Ti10Ga6C (P-31m)

The starting structure is a guess, made by putting other elements into another crystal's structure, and relaxing or resizing it with learned potentials.

Method
We optimised the atoms and lattice with plane-wave r2SCAN in our DFT code, keeping the symmetry. For comparison we relaxed it with PBEsol (our DFT code), the machine-learned potential SevenNet-l3i5 and the hybrid HSE06 (our DFT code).

Computing times, on virtual CPUs of a shared AMD EPYC server
Method | k-points | One run
r2SCAN (our DFT code) | 5×5×6 | 70 s on 1 CPU
r2SCAN (VASP) | 5×5×6 | not given
PBEsol (our DFT code) | 5×5×6 | 45 s on 1 CPU
mBEEF (VASP) | 5×5×6 | not given
r2SCAN+SOC (our DFT code) | 5×5×6 | 50 s on 6 CPUs
HSE06 (our DFT code) | 5×5×6 | 85 s on 8 CPUs
SevenNet-l3i5 | n/a | under 1 s on 1 CPU
One run is the wall time to compute the 17-atom cell from scratch, at fixed geometry with those k-points, plus any analysis of its bands, orbitals and charges, which differs between methods.

The formation energy's elemental references include diamond-cubic C. HSE06 tends to make a metal's bands too wide and its moments too large, so a GGA is often nearer to measurement. The density of states is a broadened average over interpolated bands, and can be 20% or more from the value at the Fermi level itself.

Structure
The crystal is trigonal (P-31m). Its primitive cell in POSCAR format:
Ti10Ga6C
1.0
7.5822 0 0
-3.7911 6.5664 0
0 0 5.2912
C Ti Ga
1 10 6
Direct
0 0 0
0.3333 0.6667 0
0.6667 0.3333 0
0.3333 0.6667 0.5
0.6667 0.3333 0.5
0.2308 0 0.2383
0.7692 0 0.7617
0 0.2308 0.2383
0 0.7692 0.7617
0.7692 0.7692 0.2383
0.2308 0.2308 0.7617
0.3986 0 0.7452
0.6014 0 0.2548
0 0.3986 0.7452
0 0.6014 0.2548
0.6014 0.6014 0.7452
0.3986 0.3986 0.2548

Properties
Method | Formation energy (eV/atom) | Bulk modulus (GPa) | Density of states within 0.4 eV of E_F (states/eV per atom) | Shear modulus (GPa)
r2SCAN | −0.602 | n/a | 0.84 | n/a
PBEsol | −0.575 | 133 | 0.92 | 76
SevenNet-l3i5 | −0.549 | 108 | n/a | 50
HSE06 | −0.575 | 137 | 0.60 | 88

Stability
At 0 K, PBEsol finds no imaginary vibration at the zone centre.